Relaxed structures from a DFT study of the reaction SiH3CH3(g) → SiH2CH3* + H* (dissociative adsorption) at the two atoms of one dimer (bare Si and bare Si) on clean Si(001)-2×1

They can include metastable forms and reference structures, such as a clean host or a free molecule. Learned potentials proposed many of the starting structures, and made any amorphous part.

A slab (CH38Si113), relaxed in r2SCAN+rVV10 with the first 64 atoms held:
152
Lattice="15.3748 0 0 0 15.3748 0 0 0 27.5" pbc="T T F"
H 1.922 0.789 6
H 5.766 0.789 6
H 9.609 0.789 6
H 13.453 0.789 6
H 1.922 3.055 6
H 5.766 3.055 6
H 9.609 3.055 6
H 13.453 3.055 6
H 1.922 4.633 6
H 5.766 4.633 6
H 9.609 4.633 6
H 13.453 4.633 6
H 1.922 6.899 6
H 5.766 6.899 6
H 9.609 6.899 6
H 13.453 6.899 6
H 1.922 8.476 6
H 5.766 8.476 6
H 9.609 8.476 6
H 13.453 8.476 6
H 1.922 10.742 6
H 5.766 10.742 6
H 9.609 10.742 6
H 13.453 10.742 6
H 1.922 12.32 6
H 5.766 12.32 6
H 9.609 12.32 6
H 13.453 12.32 6
H 1.922 14.586 6
H 5.766 14.586 6
H 9.609 14.586 6
H 13.453 14.586 6
Si 1.922 1.922 6.968
Si 5.766 1.922 6.968
Si 9.609 1.922 6.968
Si 13.453 1.922 6.968
Si 1.922 5.766 6.968
Si 5.766 5.766 6.968
Si 9.609 5.766 6.968
Si 13.453 5.766 6.968
Si 1.922 9.609 6.968
Si 5.766 9.609 6.968
Si 9.609 9.609 6.968
Si 13.453 9.609 6.968
Si 1.922 13.453 6.968
Si 5.766 13.453 6.968
Si 9.609 13.453 6.968
Si 13.453 13.453 6.968
Si 0 1.922 8.327
Si 3.844 1.922 8.327
Si 7.687 1.922 8.327
Si 11.531 1.922 8.327
Si 0 5.766 8.327
Si 3.844 5.766 8.327
Si 7.687 5.766 8.327
Si 11.531 5.766 8.327
Si 0 9.609 8.327
Si 3.844 9.609 8.327
Si 7.687 9.609 8.327
Si 11.531 9.609 8.327
Si 0 13.453 8.327
Si 3.844 13.453 8.327
Si 7.687 13.453 8.327
Si 11.531 13.453 8.327
Si 3.861 0 9.686
Si 7.626 0 9.683
Si 11.547 0 9.685
Si 15.31 0 9.682
Si 3.909 3.843 9.681
Si 7.671 3.841 9.683
Si 11.592 3.844 9.684
Si 15.356 3.844 9.686
Si 3.861 7.687 9.684
Si 7.623 7.688 9.679
Si 11.546 7.687 9.684
Si 15.309 7.688 9.681
Si 3.91 11.531 9.681
Si 7.675 11.532 9.685
Si 11.593 11.53 9.685
Si 15.357 11.53 9.687
Si 1.89 0.001 10.94
Si 9.581 0 10.943
Si 1.954 3.844 10.939
Si 9.636 3.842 10.942
Si 1.89 7.688 10.938
Si 9.576 7.687 10.937
Si 1.955 11.532 10.939
Si 9.64 11.527 10.948
Si 5.739 0.001 11.142
Si 13.424 0 11.142
Si 5.796 3.842 11.138
Si 13.479 3.846 11.144
Si 5.738 7.687 11.138
Si 13.425 7.687 11.141
Si 5.797 11.533 11.138
Si 13.48 11.529 11.145
Si 1.924 1.922 12.268
Si 9.613 1.921 12.271
Si 1.925 5.767 12.266
Si 9.605 5.764 12.258
Si 1.929 9.609 12.265
Si 9.612 9.604 12.269
Si 1.924 13.454 12.267
Si 9.611 13.453 12.269
Si 5.778 5.763 12.542
Si 5.779 9.611 12.543
Si 5.77 13.454 12.549
Si 5.771 1.923 12.551
Si 13.451 1.923 12.552
Si 13.446 5.77 12.553
Si 13.449 9.605 12.556
Si 13.451 13.453 12.551
Si 0.106 1.811 13.803
Si 7.799 1.82 13.806
Si 3.741 2.029 13.802
Si 11.426 2.036 13.811
Si 3.75 5.654 13.792
Si 11.399 5.678 13.775
Si 0.107 5.868 13.799
Si 7.799 5.888 13.802
Si 0.111 9.497 13.799
Si 7.799 9.486 13.805
Si 3.752 9.724 13.794
Si 11.409 9.699 13.795
Si 3.741 13.349 13.802
Si 11.425 13.35 13.807
Si 0.106 13.558 13.802
Si 7.797 13.559 13.804
Si 2.857 0.002 14.54
Si 10.543 0.005 14.544
Si 0.993 3.84 14.533
Si 8.679 3.858 14.526
Si 2.886 7.689 14.52
Si 0.994 11.529 14.532
Si 8.673 11.52 14.523
Si 10.599 7.684 14.707
Si 10.902 3.867 15.246
Si 0.667 7.681 15.245
Si 10.892 11.524 15.243
Si 8.318 0.001 15.259
Si 3.218 3.846 15.258
Si 8.272 7.686 15.311
Si 3.218 11.532 15.257
Si 0.631 15.372 15.26
H 13.279 6.519 16.324
H 11.157 7.679 16.372
H 13.515 9.587 16.453
Si 12.493 7.458 17.15
C 13.247 9.126 17.405
H 12.558 9.79 17.928
H 14.16 9.022 17.996
H 11.995 6.815 18.386

A slab (CH38Si113), relaxed in r2SCAN+rVV10 with the first 64 atoms held:
152
Lattice="15.3748 0 0 0 15.3748 0 0 0 27.5" pbc="T T F"
H 1.922 0.789 6
H 5.766 0.789 6
H 9.609 0.789 6
H 13.453 0.789 6
H 1.922 3.055 6
H 5.766 3.055 6
H 9.609 3.055 6
H 13.453 3.055 6
H 1.922 4.633 6
H 5.766 4.633 6
H 9.609 4.633 6
H 13.453 4.633 6
H 1.922 6.899 6
H 5.766 6.899 6
H 9.609 6.899 6
H 13.453 6.899 6
H 1.922 8.476 6
H 5.766 8.476 6
H 9.609 8.476 6
H 13.453 8.476 6
H 1.922 10.742 6
H 5.766 10.742 6
H 9.609 10.742 6
H 13.453 10.742 6
H 1.922 12.32 6
H 5.766 12.32 6
H 9.609 12.32 6
H 13.453 12.32 6
H 1.922 14.586 6
H 5.766 14.586 6
H 9.609 14.586 6
H 13.453 14.586 6
Si 1.922 1.922 6.968
Si 5.766 1.922 6.968
Si 9.609 1.922 6.968
Si 13.453 1.922 6.968
Si 1.922 5.766 6.968
Si 5.766 5.766 6.968
Si 9.609 5.766 6.968
Si 13.453 5.766 6.968
Si 1.922 9.609 6.968
Si 5.766 9.609 6.968
Si 9.609 9.609 6.968
Si 13.453 9.609 6.968
Si 1.922 13.453 6.968
Si 5.766 13.453 6.968
Si 9.609 13.453 6.968
Si 13.453 13.453 6.968
Si 0 1.922 8.327
Si 3.844 1.922 8.327
Si 7.687 1.922 8.327
Si 11.531 1.922 8.327
Si 0 5.766 8.327
Si 3.844 5.766 8.327
Si 7.687 5.766 8.327
Si 11.531 5.766 8.327
Si 0 9.609 8.327
Si 3.844 9.609 8.327
Si 7.687 9.609 8.327
Si 11.531 9.609 8.327
Si 0 13.453 8.327
Si 3.844 13.453 8.327
Si 7.687 13.453 8.327
Si 11.531 13.453 8.327
Si 3.862 0 9.686
Si 7.625 0.001 9.683
Si 11.547 0 9.683
Si 15.311 0 9.68
Si 3.91 3.843 9.682
Si 7.671 3.842 9.685
Si 11.591 3.844 9.683
Si 15.358 3.844 9.685
Si 3.861 7.688 9.685
Si 7.623 7.688 9.68
Si 11.545 7.688 9.684
Si 15.31 7.688 9.681
Si 3.91 11.531 9.683
Si 7.671 11.532 9.686
Si 11.591 11.53 9.684
Si 15.358 11.53 9.686
Si 1.89 0 10.938
Si 9.58 0.002 10.941
Si 1.955 3.844 10.939
Si 9.637 3.844 10.945
Si 1.89 7.688 10.938
Si 9.576 7.689 10.939
Si 1.954 11.53 10.94
Si 9.636 11.529 10.946
Si 5.739 -0.001 11.144
Si 13.424 0.002 11.138
Si 5.796 3.842 11.143
Si 13.48 3.846 11.139
Si 5.738 7.687 11.142
Si 13.424 7.688 11.139
Si 5.796 11.53 11.145
Si 13.48 11.528 11.14
Si 1.922 1.922 12.265
Si 9.612 1.922 12.272
Si 1.925 5.766 12.265
Si 9.607 5.767 12.262
Si 1.924 9.608 12.268
Si 9.609 9.609 12.269
Si 1.923 13.453 12.266
Si 9.609 13.455 12.265
Si 13.452 1.924 12.546
Si 5.776 5.764 12.548
Si 13.449 5.768 12.546
Si 13.454 13.453 12.541
Si 5.771 1.92 12.556
Si 5.778 9.607 12.554
Si 13.448 9.607 12.551
Si 5.77 13.453 12.554
Si 0.103 1.812 13.798
Si 7.801 1.813 13.811
Si 3.737 2.026 13.803
Si 11.43 2.039 13.807
Si 3.745 5.657 13.799
Si 11.408 5.675 13.774
Si 0.105 5.867 13.795
Si 7.801 5.882 13.805
Si 0.104 9.498 13.801
Si 7.803 9.478 13.816
Si 3.744 9.716 13.801
Si 11.408 9.704 13.785
Si 3.738 13.35 13.804
Si 11.429 13.354 13.792
Si 0.104 13.558 13.797
Si 7.801 13.555 13.805
Si 2.841 0 14.536
Si 10.554 0.008 14.538
Si 0.99 3.84 14.531
Si 8.683 3.852 14.526
Si 2.866 7.685 14.535
Si 0.988 11.528 14.531
Si 8.678 11.516 14.526
Si 10.615 7.687 14.706
Si 10.906 3.867 15.244
Si 10.903 11.535 15.233
Si 3.213 3.844 15.257
Si 0.638 7.679 15.251
Si 8.292 7.674 15.316
Si 3.21 11.531 15.256
Si 0.615 15.372 15.26
Si 8.332 15.37 15.261
H 11.479 7.516 16.214
H 13.24 9.86 16.905
Si 11.49 8.281 17.579
H 13.958 8.387 17.585
H 10.335 9.197 17.564
C 13.142 9.104 17.686
H 11.283 7.156 18.519
H 13.234 9.605 18.654

A slab (CH38Si113), relaxed in r2SCAN+rVV10 with the first 64 atoms held:
152
Lattice="15.3748 0 0 0 15.3748 0 0 0 27.5" pbc="T T F"
H 1.922 0.789 6
H 5.766 0.789 6
H 9.609 0.789 6
H 13.453 0.789 6
H 1.922 3.055 6
H 5.766 3.055 6
H 9.609 3.055 6
H 13.453 3.055 6
H 1.922 4.633 6
H 5.766 4.633 6
H 9.609 4.633 6
H 13.453 4.633 6
H 1.922 6.899 6
H 5.766 6.899 6
H 9.609 6.899 6
H 13.453 6.899 6
H 1.922 8.476 6
H 5.766 8.476 6
H 9.609 8.476 6
H 13.453 8.476 6
H 1.922 10.742 6
H 5.766 10.742 6
H 9.609 10.742 6
H 13.453 10.742 6
H 1.922 12.32 6
H 5.766 12.32 6
H 9.609 12.32 6
H 13.453 12.32 6
H 1.922 14.586 6
H 5.766 14.586 6
H 9.609 14.586 6
H 13.453 14.586 6
Si 1.922 1.922 6.968
Si 5.766 1.922 6.968
Si 9.609 1.922 6.968
Si 13.453 1.922 6.968
Si 1.922 5.766 6.968
Si 5.766 5.766 6.968
Si 9.609 5.766 6.968
Si 13.453 5.766 6.968
Si 1.922 9.609 6.968
Si 5.766 9.609 6.968
Si 9.609 9.609 6.968
Si 13.453 9.609 6.968
Si 1.922 13.453 6.968
Si 5.766 13.453 6.968
Si 9.609 13.453 6.968
Si 13.453 13.453 6.968
Si 0 1.922 8.327
Si 3.844 1.922 8.327
Si 7.687 1.922 8.327
Si 11.531 1.922 8.327
Si 0 5.766 8.327
Si 3.844 5.766 8.327
Si 7.687 5.766 8.327
Si 11.531 5.766 8.327
Si 0 9.609 8.327
Si 3.844 9.609 8.327
Si 7.687 9.609 8.327
Si 11.531 9.609 8.327
Si 0 13.453 8.327
Si 3.844 13.453 8.327
Si 7.687 13.453 8.327
Si 11.531 13.453 8.327
Si 3.862 0 9.687
Si 7.625 0 9.681
Si 11.547 0 9.686
Si 15.312 0 9.682
Si 3.902 3.842 9.678
Si 7.673 3.841 9.683
Si 11.588 3.843 9.689
Si 15.349 3.844 9.689
Si 3.858 7.687 9.685
Si 7.637 7.687 9.679
Si 11.562 7.687 9.679
Si 15.311 7.687 9.681
Si 3.902 11.533 9.678
Si 7.673 11.533 9.683
Si 11.588 11.531 9.689
Si 15.349 11.53 9.689
Si 1.891 -0.001 10.942
Si 9.577 0.001 10.941
Si 1.949 3.843 10.937
Si 1.89 7.687 10.943
Si 9.596 7.687 10.931
Si 1.948 11.531 10.937
Si 9.632 3.84 10.954
Si 9.632 11.534 10.954
Si 5.741 0 11.144
Si 13.427 0.001 11.142
Si 5.792 3.835 11.129
Si 5.746 7.687 11.128
Si 13.434 7.687 11.146
Si 5.791 11.539 11.129
Si 13.473 3.851 11.155
Si 13.473 11.524 11.155
Si 1.927 1.923 12.266
Si 9.609 1.915 12.277
Si 1.921 5.762 12.268
Si 9.674 5.772 12.258
Si 1.92 9.612 12.267
Si 9.673 9.602 12.258
Si 1.926 13.451 12.267
Si 9.61 13.46 12.276
Si 5.749 5.762 12.524
Si 5.749 9.612 12.525
Si 5.772 1.924 12.553
Si 13.457 1.919 12.553
Si 13.431 5.773 12.568
Si 13.432 9.602 12.568
Si 5.772 13.45 12.552
Si 13.459 13.457 12.551
Si 7.797 5.766 13.735
Si 7.797 9.607 13.737
Si 0.115 1.813 13.804
Si 7.795 1.801 13.817
Si 3.743 2.033 13.801
Si 11.43 2.018 13.811
Si 3.738 5.653 13.801
Si 11.405 5.801 13.833
Si 0.1 5.871 13.8
Si 0.101 9.501 13.8
Si 11.406 9.574 13.83
Si 3.737 9.723 13.801
Si 3.743 13.342 13.801
Si 11.432 13.365 13.806
Si 0.113 13.558 13.806
Si 7.795 13.574 13.817
Si 2.87 0 14.535
Si 0.995 3.846 14.536
Si 8.747 3.798 14.534
Si 2.862 7.687 14.529
Si 0.993 11.525 14.538
Si 8.75 11.578 14.529
Si 10.526 0.003 14.55
Si 8.757 7.685 14.695
Si 10.949 3.885 15.195
Si 10.955 11.496 15.187
Si 0.649 -0.001 15.259
Si 8.299 0 15.288
Si 3.222 3.843 15.267
Si 0.642 7.686 15.25
Si 11.042 7.688 15.254
Si 3.222 11.533 15.268
H 7.77 7.688 16.178
Si 8.097 7.636 17.698
H 9.825 9.389 17.732
H 8.932 6.431 17.867
H 8.204 10.08 17.939
H 6.733 7.433 18.246
C 8.853 9.244 18.204
H 8.99 9.254 19.288
